Relaxed structures from a DFT study of interstitial H in amorphous In-Ga-Zn oxide (In:Ga:Zn = 1:3:2)

They can include metastable forms and reference structures, such as a clean host or a free molecule. Learned potentials proposed many of the starting structures, and made any amorphous part.

A periodic cell (Ga36HIn12O96Zn24, charge -1), relaxed in r2SCAN:
169
Lattice="12.8947 0 0 0 12.8947 0 0 0 12.8947" pbc="T T T"
O 11.726 0.241 0.104
O 9.645 2.945 0.289
Ga 10.645 4.495 0.256
O 11.235 8.423 0.293
O 3.1 7.519 0.427
O 6.426 12.826 0.546
O 6.246 7.024 0.552
O 7.028 2.987 0.825
Zn 3.458 3.192 0.842
Ga 0.697 4.92 0.896
Ga 7.925 11.629 0.889
O 12.191 3.73 0.988
In 4.907 8.489 1.073
O 4.241 10.442 1.208
O 0.947 9.665 1.283
Zn 2.328 11.149 1.257
O 9.088 0.195 1.382
In 6.616 5.022 1.433
Ga 10.14 9.718 1.415
Ga 6.221 1.431 1.531
O 10.246 5.75 1.547
O 0.265 6.589 1.584
Ga 11.44 7.139 1.726
Ga 10.838 12.613 1.656
O 2.205 4.402 1.781
Zn 1.835 7.871 1.827
O 0.854 1.563 1.946
O 4.51 1.958 2.037
Zn 8.859 2.046 2.079
O 8.492 10.204 2.12
O 11.38 10.92 2.09
In 12.123 2.542 2.878
O 5.05 4.56 2.852
O 4.193 7.635 2.898
O 10.815 8.43 2.869
O 2.803 12.14 2.933
Zn 4.624 11.495 2.975
O 7.207 1.658 3.102
O 7.841 5.525 3.059
O 11.242 0.611 3.228
Ga 9.607 5.052 3.197
Zn 2.161 1.046 3.259
O 9.98 3.213 3.327
In 12.62 9.755 3.322
O 6.41 11.893 3.285
H 6.804 8.293 3.39
O 6.326 9.118 3.546
Ga 4.638 2.879 3.649
Ga 1.808 4.221 3.565
O 1.314 8.442 3.644
Ga 4.296 6.006 3.695
Ga 7.665 10.549 3.716
O 12.893 4.293 3.78
O 2.801 2.779 4.099
O 0.61 11.431 4.247
O 2.563 5.728 4.261
O 10.692 6.001 4.342
Zn 4.444 8.805 4.432
O 8.663 12.095 4.357
Ga 7.204 0.397 4.491
O 0.326 1.583 4.635
Ga 12.392 12.873 4.551
O 4.072 10.635 4.801
Zn 7.155 5.794 4.877
Ga 1.735 7.276 4.971
Ga 2.388 11.451 4.975
In 10.144 7.935 5.077
O 8.645 9.575 5.135
O 5.41 2.274 5.154
O 11.447 9.645 5.224
Ga 12.125 5.066 5.332
O 5.284 6.034 5.257
Zn 9.361 2.877 5.385
O 2.652 0.283 5.621
In 9.898 11.189 5.674
O 8.149 4.404 5.79
O 0.311 6.577 5.85
O 8.151 7.175 5.818
O 3.289 7.888 5.794
O 8.023 1.525 5.888
O 6.098 12.478 5.963
O 11.67 12.219 6.141
O 10.771 4.002 6.214
In 1.415 2.084 6.31
Zn 6.759 3.136 6.286
Zn 5.496 10.579 6.332
Ga 7.322 8.774 6.402
In 4.406 0.941 6.51
Zn 12.732 10.335 6.508
O 1.733 10.491 6.538
O 0.388 3.999 6.603
Ga 4.261 6.611 6.722
Zn 9.32 5.623 6.85
O 10.711 7.078 6.955
O 3.188 2.545 7.169
O 3.057 5.456 7.476
Zn 1.104 5.602 7.47
In 7.328 0.198 7.6
Ga 11.751 3.16 7.624
O 9.22 11.885 7.552
Zn 11.173 0.207 7.828
O 12.852 1.587 7.757
O 4.341 10.838 7.945
O 10.31 1.928 8.043
O 6.186 3.836 7.984
O 5.457 6.993 8.049
Ga 2.689 10.04 8.04
O 8.397 8.915 8.06
O 5.392 1.005 8.29
Ga 11.843 7.623 8.281
O 12.354 9.453 8.258
Ga 3.227 3.889 8.377
Zn 6.685 5.552 8.624
O 2.948 8.352 8.678
Ga 8.546 10.636 8.747
O 8.61 5.927 8.755
O 0.36 6.615 8.905
O 6.903 11.402 8.951
O 7.717 1.546 9.084
O 11.615 4.282 9.068
Ga 6.08 2.445 9.236
Ga 8.915 7.686 9.332
O 1.715 3.64 9.425
O 11.989 12.262 9.425
Ga 4.524 7.663 9.549
Ga 5.305 10.702 9.548
Zn 0.271 1.064 9.614
Ga 9.372 1.964 9.603
Ga 12.843 10.613 9.619
O 1.796 10.738 9.6
O 4.307 3.37 9.818
O 10.69 7.436 9.752
Zn 10.061 5.066 9.884
O 2.1 0.634 9.971
Zn 1.681 7.577 9.966
O 5.462 9.028 10.268
O 9.46 10.396 10.255
O 6.024 5.941 10.524
O 3.342 6.562 10.514
Zn 2.742 2.34 10.582
O 9.213 3.487 10.622
In 0.143 4.291 10.579
Ga 2.6 11.997 10.799
O 9.839 0.768 10.911
O 4.402 11.635 10.905
O 6.468 3.042 11.038
Ga 5.199 4.384 11.107
O 8.237 7.87 11.057
O 12.667 2.215 11.229
In 10.66 11.826 11.299
Zn 11.613 7.273 11.429
O 12.316 10.53 11.392
O 0.515 8.008 11.461
O 11.275 5.338 11.637
Zn 8.232 9.74 11.633
Ga 7.119 6.678 11.834
Zn 10.911 1.841 12.107
Ga 8.011 3.378 12.077
O 1.37 5.176 12.097
Ga 3.032 6.057 12.239
O 2.607 2.152 12.436
O 1.871 12.069 12.506
O 7.939 5.192 12.596
Ga 0.042 9.34 12.622
Zn 5.268 11.439 12.621
O 4.344 4.729 12.685
In 0.891 1.056 12.836
O 6.859 10.336 12.781
O 9.564 10.828 12.849

A periodic cell (Ga36HIn12O96Zn24, charge -1), relaxed in HSE06:
169
Lattice="12.8947 0 0 0 12.8947 0 0 0 12.8947" pbc="T T T"
O 11.744 0.235 0.117
O 9.636 2.95 0.282
Ga 10.632 4.495 0.267
O 11.223 8.428 0.299
O 6.225 7.021 0.547
O 3.061 7.458 0.456
O 6.428 12.837 0.572
O 7.03 3.002 0.838
Zn 3.452 3.187 0.833
Ga 0.675 4.907 0.894
Ga 7.947 11.649 0.866
O 12.171 3.723 0.997
In 4.834 8.428 1.066
O 4.26 10.399 1.19
Zn 2.342 11.134 1.249
O 0.933 9.666 1.266
O 9.108 0.198 1.377
In 6.642 5.033 1.447
Ga 10.145 9.729 1.429
Ga 6.224 1.444 1.54
O 10.233 5.747 1.554
O 0.222 6.567 1.575
Ga 11.412 7.144 1.72
Ga 10.851 12.607 1.658
O 2.179 4.384 1.768
Zn 1.755 7.858 1.8
O 0.854 1.557 1.947
O 4.521 1.976 2.036
Zn 8.863 2.044 2.086
O 8.489 10.215 2.106
O 11.38 10.921 2.12
O 5.063 4.572 2.84
In 12.135 2.534 2.878
O 4.251 7.631 2.92
O 10.815 8.432 2.872
O 2.818 12.13 2.922
Zn 4.636 11.458 2.976
O 7.212 1.65 3.107
O 7.85 5.536 3.062
O 11.259 0.616 3.223
Ga 9.61 5.052 3.21
Zn 2.172 1.038 3.253
O 9.984 3.218 3.328
In 12.62 9.76 3.336
O 6.413 11.887 3.311
H 6.817 8.311 3.36
Ga 4.643 2.897 3.64
Ga 1.81 4.212 3.552
O 1.289 8.428 3.629
O 6.365 9.119 3.615
Ga 4.307 6.001 3.701
Ga 7.682 10.555 3.712
O 0.003 4.268 3.788
O 2.811 2.782 4.078
O 2.565 5.727 4.221
O 0.622 11.432 4.249
O 10.691 6.002 4.35
O 8.674 12.093 4.364
Ga 7.214 0.39 4.493
Zn 4.479 8.794 4.462
Ga 12.4 12.87 4.545
O 0.338 1.573 4.638
O 4.067 10.623 4.802
Zn 7.161 5.816 4.879
Ga 1.737 7.262 4.944
Ga 2.401 11.46 4.98
In 10.158 7.944 5.076
O 8.677 9.582 5.138
O 5.402 2.322 5.158
O 11.457 9.653 5.218
Ga 12.127 5.052 5.329
O 5.281 6.008 5.267
Zn 9.358 2.888 5.384
O 2.668 0.291 5.617
In 9.902 11.194 5.678
O 8.157 4.418 5.777
O 0.321 6.554 5.818
O 8.165 7.19 5.811
O 3.288 7.855 5.777
O 8.023 1.527 5.891
O 6.093 12.508 5.961
O 11.663 12.227 6.129
O 10.774 4.005 6.225
In 1.396 2.076 6.317
Zn 6.773 3.148 6.289
Zn 5.49 10.613 6.343
Ga 7.343 8.789 6.391
In 4.409 0.983 6.489
Zn 12.738 10.352 6.505
O 1.738 10.511 6.541
O 0.38 3.99 6.613
Ga 4.251 6.586 6.722
Zn 9.323 5.644 6.843
O 10.717 7.106 6.947
O 3.158 2.542 7.168
O 3.044 5.439 7.477
Zn 1.091 5.615 7.455
O 9.209 11.884 7.54
In 7.319 0.2 7.595
Ga 11.746 3.166 7.637
Zn 11.175 0.215 7.824
O 12.845 1.593 7.761
O 6.257 3.829 8.009
Ga 2.685 10.059 8.044
O 4.338 10.839 7.957
O 10.311 1.933 8.069
O 5.427 6.974 8.059
O 8.395 8.919 8.073
O 5.399 1.035 8.258
Ga 11.831 7.659 8.279
O 12.351 9.481 8.253
Ga 3.195 3.876 8.384
Zn 6.687 5.562 8.642
O 2.931 8.37 8.668
Ga 8.542 10.642 8.741
O 8.624 5.934 8.758
O 0.35 6.655 8.867
O 6.895 11.396 8.928
O 7.71 1.491 9.12
O 11.625 4.279 9.088
Ga 6.099 2.44 9.24
Ga 8.918 7.688 9.336
O 11.995 12.271 9.422
O 1.713 3.628 9.458
Ga 4.494 7.682 9.533
Zn 0.284 1.054 9.614
Ga 9.36 1.942 9.618
Ga 12.845 10.629 9.615
O 1.795 10.746 9.604
Ga 5.306 10.704 9.552
O 4.311 3.369 9.798
O 10.692 7.476 9.753
Zn 10.05 5.038 9.887
O 2.11 0.625 9.972
Zn 1.661 7.584 9.953
O 9.467 10.426 10.242
O 5.436 9.029 10.262
O 6.023 5.925 10.534
O 3.324 6.594 10.522
Zn 2.765 2.321 10.588
O 9.184 3.472 10.618
In 0.13 4.237 10.603
Ga 2.609 11.995 10.803
O 9.858 0.761 10.921
O 4.407 11.636 10.909
O 6.455 3.029 11.051
Ga 5.193 4.373 11.097
O 8.227 7.865 11.056
O 12.669 2.193 11.246
In 10.668 11.825 11.295
Zn 11.62 7.25 11.418
O 12.319 10.539 11.383
O 0.503 8.013 11.464
O 11.257 5.324 11.643
Zn 8.282 9.734 11.63
Ga 7.104 6.68 11.835
Zn 10.91 1.824 12.132
Ga 7.998 3.383 12.082
O 1.331 5.168 12.092
Ga 2.998 6.033 12.219
O 2.598 2.137 12.438
O 1.882 12.07 12.507
O 4.3 4.714 12.646
O 7.924 5.197 12.601
Ga 0.016 9.342 12.614
Zn 5.294 11.44 12.62
O 6.919 10.407 12.724
In 0.9 1.043 12.847
O 9.608 10.834 12.856

A periodic cell (Ga36HIn12O96Zn24, charge -1), relaxed in r2SCAN:
169
Lattice="12.8947 0 0 0 12.8947 0 0 0 12.8947" pbc="T T T"
O 11.601 0.144 0.143
O 6.618 9.974 0.217
O 9.296 10.626 0.204
Ga 10.415 4.504 0.292
O 11.193 8.367 0.308
O 9.628 2.796 0.367
O 6.389 6.773 0.529
O 3.282 7.337 0.614
O 6.269 12.604 0.628
O 6.952 2.823 0.669
Zn 3.518 3.207 0.674
Ga 0.648 4.898 0.823
O 12.105 3.762 0.923
In 5.152 8.415 0.964
O 4.098 10.281 1.112
Zn 2.305 11.138 1.14
O 0.891 9.7 1.189
Ga 6.146 1.333 1.419
Ga 7.64 11.359 1.364
O 0.316 6.571 1.549
O 2.192 4.321 1.605
O 10.175 5.747 1.639
Ga 10.067 9.549 1.571
O 8.913 12.853 1.607
In 7.106 4.905 1.658
Ga 11.469 7.028 1.694
Zn 1.814 7.919 1.673
Ga 10.713 12.532 1.701
O 0.84 1.52 1.925
O 4.461 1.959 2
Zn 8.862 1.96 2.087
O 11.266 10.848 2.137
O 8.431 9.648 2.466
O 5.093 4.636 2.699
In 12.11 2.585 2.808
Zn 4.648 11.334 2.774
O 2.903 12.197 2.757
Zn 2.482 1.177 2.86
O 11.058 8.351 2.889
O 7.138 1.462 3.016
O 4.982 7.835 3.021
O 6.531 11.314 3.027
H 8.212 7.513 3.099
O 11.195 0.607 3.174
In 12.732 9.826 3.226
O 10.033 3.156 3.308
Ga 1.917 4.335 3.405
Ga 9.338 5.043 3.358
Ga 4.669 3.035 3.537
Ga 4.496 6.145 3.541
O 1.492 8.579 3.516
O 0.127 4.308 3.705
O 8.469 6.943 3.841
O 2.682 5.939 3.895
O 2.828 2.855 3.995
Ga 7.663 10.196 4.082
O 0.657 11.573 4.105
O 10.792 5.846 4.333
Ga 7.373 0.359 4.447
Ga 12.377 0.052 4.474
Zn 4.531 8.859 4.579
O 4.044 10.71 4.648
O 8.547 11.8 4.591
O 0.001 1.758 4.727
Ga 1.798 7.341 4.805
Ga 2.411 11.606 4.81
O 8.211 4.402 4.926
In 10.496 7.834 4.912
Zn 7.132 6.005 5.001
O 5.458 2.531 5.057
O 11.626 9.669 5.146
Ga 12.202 5.028 5.237
O 5.244 5.981 5.244
Zn 9.528 2.881 5.271
O 8.932 9.251 5.396
O 2.679 0.422 5.478
O 6.402 9.414 5.499
O 0.359 6.632 5.646
O 6.081 12.66 5.724
O 8.164 1.537 5.765
O 3.289 7.918 5.761
In 10.026 11.039 5.792
Zn 6.955 3.281 6.002
O 11.713 12.233 6.083
In 1.377 2.17 6.153
Zn 5.266 10.961 6.215
In 4.411 1.216 6.311
O 10.656 4.105 6.362
Zn 12.844 10.445 6.433
O 1.814 10.626 6.431
O 0.326 4.104 6.587
Ga 7.676 8.481 6.579
Ga 4.23 6.617 6.69
O 7.841 6.68 6.661
O 10.74 7.264 6.944
O 3.116 2.698 7.029
Zn 9.579 5.663 7.056
In 7.377 0.251 7.434
O 2.967 5.535 7.446
Zn 1.028 5.787 7.369
O 9.246 11.836 7.578
O 0.035 1.692 7.732
Ga 11.754 3.206 7.663
Zn 11.351 0.261 7.756
O 6.692 3.929 7.796
O 4.292 10.894 7.875
O 5.499 1.202 8.013
O 10.367 1.895 8.045
O 5.4 7.071 8.016
Ga 2.63 10.115 7.992
O 12.36 9.66 8.179
Ga 3.109 3.951 8.326
Ga 11.842 7.858 8.284
O 8.309 8.932 8.267
Zn 6.867 5.754 8.412
O 6.798 11.414 8.631
O 2.941 8.454 8.666
O 0.354 6.81 8.802
Ga 8.469 10.715 8.828
Ga 6.253 2.576 9.017
O 8.848 5.937 8.974
O 7.746 1.417 9.064
O 11.661 4.321 9.114
O 12.063 12.398 9.395
O 1.756 3.627 9.512
Ga 9.011 7.72 9.518
Ga 4.525 7.767 9.521
Ga 5.281 10.766 9.451
Zn 0.393 1.098 9.57
Ga 9.42 1.737 9.584
O 4.42 3.448 9.558
Ga 12.8 10.749 9.618
O 1.766 10.791 9.578
O 2.245 0.68 9.832
O 10.796 7.873 9.812
Zn 10.041 4.867 10.044
Zn 1.676 7.655 9.956
O 5.522 9.122 10.202
O 6.168 5.95 10.427
Zn 2.907 2.346 10.545
O 3.363 6.719 10.545
O 9.093 10.495 10.469
In 0.137 4.204 10.649
O 9.365 3.201 10.69
Ga 2.618 12.052 10.733
O 6.54 3.089 10.853
Ga 5.26 4.425 10.922
O 4.423 11.655 10.859
O 9.782 0.606 10.966
O 12.658 2.14 11.241
O 8.303 7.809 11.21
O 12.148 10.503 11.343
Zn 11.645 7.199 11.402
O 0.528 8.013 11.486
In 10.447 11.69 11.561
O 11.219 5.312 11.669
Ga 7.273 6.453 11.844
Zn 8.031 9.602 11.862
Ga 8.016 3.194 12.025
O 1.333 5.241 12.039
Zn 10.866 1.785 12.08
Ga 3.047 6.047 12.217
O 2.639 2.04 12.377
O 4.252 4.632 12.411
O 1.8 12.064 12.398
O 8.297 5.017 12.469
Ga 12.803 9.332 12.583
Zn 5.17 11.265 12.596
In 0.846 1.036 12.811

A periodic cell (Ga36HIn12O96Zn24, charge -1), relaxed in HSE06:
169
Lattice="12.8947 0 0 0 12.8947 0 0 0 12.8947" pbc="T T T"
O 11.589 0.13 0.151
O 6.612 9.963 0.226
O 9.29 10.623 0.217
O 9.667 2.817 0.344
Ga 10.48 4.489 0.316
O 11.184 8.382 0.317
O 6.373 6.792 0.525
O 3.278 7.348 0.597
O 6.276 12.595 0.63
O 7.038 2.778 0.699
Zn 3.522 3.214 0.665
Ga 0.67 4.91 0.824
O 12.145 3.762 0.944
In 5.141 8.418 0.973
O 4.093 10.279 1.11
Zn 2.301 11.142 1.143
O 0.875 9.71 1.182
Ga 6.162 1.318 1.423
Ga 7.633 11.352 1.371
O 0.308 6.576 1.531
O 2.202 4.328 1.608
In 7.144 4.941 1.646
O 10.195 5.743 1.634
Ga 10.069 9.558 1.585
O 8.912 12.852 1.611
Ga 11.468 7.04 1.688
Zn 1.8 7.93 1.65
Ga 10.707 12.535 1.713
O 0.838 1.52 1.916
O 4.49 1.972 1.976
Zn 8.832 1.987 2.052
O 11.262 10.852 2.155
O 8.439 9.64 2.478
O 5.124 4.642 2.701
In 12.124 2.578 2.818
Zn 4.637 11.316 2.781
O 2.9 12.202 2.768
Zn 2.473 1.177 2.866
O 11.067 8.351 2.892
O 7.131 1.439 3.03
O 4.964 7.833 3.017
O 6.525 11.282 3.018
H 8.233 7.523 3.112
O 11.216 0.61 3.175
In 12.728 9.826 3.232
O 10.043 3.155 3.302
Ga 1.929 4.322 3.405
Ga 9.35 5.038 3.362
Ga 4.695 3.035 3.516
Ga 4.503 6.139 3.537
O 1.468 8.563 3.504
O 0.143 4.287 3.718
O 8.486 6.951 3.848
O 2.692 5.925 3.891
O 2.857 2.85 3.967
Ga 7.663 10.198 4.081
O 0.66 11.559 4.117
O 10.797 5.848 4.34
Ga 12.384 0.041 4.472
Ga 7.385 0.367 4.468
Zn 4.543 8.848 4.593
O 8.543 11.797 4.591
O 0.047 1.732 4.715
O 4.033 10.698 4.654
Ga 1.802 7.328 4.784
Ga 2.413 11.61 4.827
O 8.214 4.399 4.928
In 10.496 7.839 4.905
Zn 7.147 6.007 5.001
O 5.455 2.54 5.054
O 11.615 9.675 5.143
Ga 12.21 5.027 5.236
O 5.253 5.99 5.236
Zn 9.529 2.889 5.268
O 8.936 9.254 5.397
O 2.689 0.417 5.505
O 6.411 9.418 5.504
O 0.374 6.616 5.634
O 3.286 7.895 5.747
O 6.085 12.665 5.731
O 8.167 1.537 5.781
In 10.014 11.04 5.792
Zn 6.956 3.273 6.009
O 11.692 12.236 6.071
In 1.366 2.16 6.176
Zn 5.262 10.967 6.212
In 4.412 1.238 6.303
O 10.657 4.109 6.37
Zn 12.831 10.447 6.437
O 1.802 10.636 6.443
O 0.317 4.1 6.591
Ga 7.688 8.489 6.58
Ga 4.225 6.599 6.679
O 7.835 6.691 6.666
O 10.742 7.277 6.932
O 3.103 2.698 7.023
Zn 9.583 5.678 7.057
In 7.362 0.244 7.441
O 2.968 5.521 7.443
Zn 1.032 5.793 7.361
O 9.219 11.819 7.567
Zn 11.358 0.275 7.746
O 0.028 1.704 7.735
Ga 11.749 3.218 7.673
O 6.698 3.921 7.807
O 4.285 10.898 7.875
O 5.501 1.216 7.996
O 5.376 7.055 8.014
Ga 2.62 10.134 8
O 10.37 1.901 8.056
O 12.351 9.666 8.185
Ga 3.107 3.943 8.327
Ga 11.83 7.869 8.282
O 8.306 8.935 8.271
Zn 6.86 5.751 8.414
O 6.788 11.417 8.64
O 2.921 8.47 8.656
O 0.344 6.827 8.781
Ga 8.455 10.716 8.834
Ga 6.257 2.57 9.023
O 8.855 5.936 8.975
O 7.74 1.401 9.066
O 11.676 4.307 9.14
Ga 5.269 10.771 9.449
O 12.088 12.403 9.364
O 1.763 3.622 9.518
Ga 9.001 7.714 9.517
Ga 4.498 7.779 9.496
Zn 0.403 1.089 9.566
Ga 9.41 1.733 9.582
O 4.421 3.442 9.553
O 1.756 10.793 9.59
Ga 12.79 10.755 9.621
O 2.252 0.671 9.837
O 10.783 7.869 9.806
Zn 1.66 7.662 9.949
Zn 10.047 4.857 10.053
O 5.499 9.123 10.178
O 6.16 5.934 10.42
Zn 2.918 2.333 10.543
O 3.35 6.743 10.54
O 9.07 10.519 10.478
O 9.335 3.2 10.674
In 0.153 4.182 10.66
Ga 2.614 12.048 10.74
O 9.814 0.597 10.943
O 6.523 3.066 10.869
Ga 5.261 4.414 10.914
O 4.415 11.648 10.863
O 8.279 7.807 11.197
O 12.674 2.134 11.255
O 12.127 10.52 11.342
Zn 11.64 7.198 11.395
O 0.506 8.036 11.48
In 10.42 11.685 11.586
O 11.226 5.307 11.681
Ga 7.24 6.463 11.836
Zn 8.028 9.595 11.87
Ga 8.017 3.207 12.022
O 1.335 5.244 12.034
Zn 10.874 1.763 12.078
Ga 3.052 6.058 12.203
O 2.635 2.047 12.376
O 4.247 4.639 12.391
O 1.8 12.081 12.403
O 8.233 5.023 12.469
Ga 12.783 9.347 12.579
Zn 5.174 11.262 12.599
In 0.856 1.042 12.814
